Crystal record: BePbSb2 (I-42d)

BePbSb2 was modelled from BeSnSb2 (I-42d; itself a constructed crystal) by replacing Sn by Pb.

How was it computed?
We optimised the atoms and lattice with plane-wave r2SCAN in VASP, keeping the symmetry. We then ran the hybrid HSE06 (VASP) on the result. For comparison we relaxed it with PBEsol (VASP) and the machine-learned potential PET-OMAD-S.

Computing times, on virtual CPUs of a shared Intel Xeon server
Method | k-points | One run
r2SCAN (VASP) | 9×9×9 | not given
r2SCAN (GPAW) | 9×9×9 | 11 min on 8 CPUs
PBEsol (VASP) | 9×9×9 | not given
r2SCAN+D3(BJ) (VASP) | 9×9×9 | not given
HSE06 (VASP) | 8×8×8 | not given
HSEsol (VASP) | 5×5×5 | not given
PET-OMAD-S | n/a | under 1 s on 1 CPU
One run is the wall time to compute the 8-atom cell from scratch, at fixed geometry with those k-points, plus any analysis of its bands, orbitals and charges, which differs between methods. HSE06 (VASP) takes its exact exchange from every second k-point along each axis.

HSE06 tends to make a metal's bands too wide and its moments too large, so a GGA is often nearer to measurement. The density of states is a broadened average over interpolated bands, and can be 20% or more from the value at the Fermi level itself.

What does the calculation predict?
Property | Method and value
Formation energy (eV/atom) | r2SCAN gives 0.054, PBEsol gives 0.155, PET-OMAD-S gives 0.143
Volume per atom (Å³) | r2SCAN gives 29.41, PBEsol gives 28.72, PET-OMAD-S gives 28.57
Bulk modulus (GPa) | PET-OMAD-S gives 46
Density of states within 0.4 eV of E_F (states/eV per atom) | r2SCAN gives 0.14, HSE06 gives 0.08, PBEsol gives 0.19

It has no band gap in r2SCAN, and the states at the Fermi level are mainly Sb p. It has none in HSE06 either. VdW-DF2 in the program VASP disagrees on the volume per atom, giving 32.56 Å³.

What is known of its stability?
At 0 K, PET-OMAD-S finds no imaginary vibration in a supercell of 64 atoms. In r2SCAN it is unstable against its elements.

Where are the atoms?
data_BePbSb2
_symmetry_space_group_name_H-M 'I-42d'
_symmetry_Int_Tables_number 122
_cell_length_a 6.159
_cell_length_b 6.159
_cell_length_c 12.408
_cell_angle_alpha 90
_cell_angle_beta 90
_cell_angle_gamma 90
loop_
_atom_site_label
_atom_site_fract_x
_atom_site_fract_y
_atom_site_fract_z
Be1 0 0 0
Pb1 0 0 0.5
Sb1 0.25 0.3139 0.375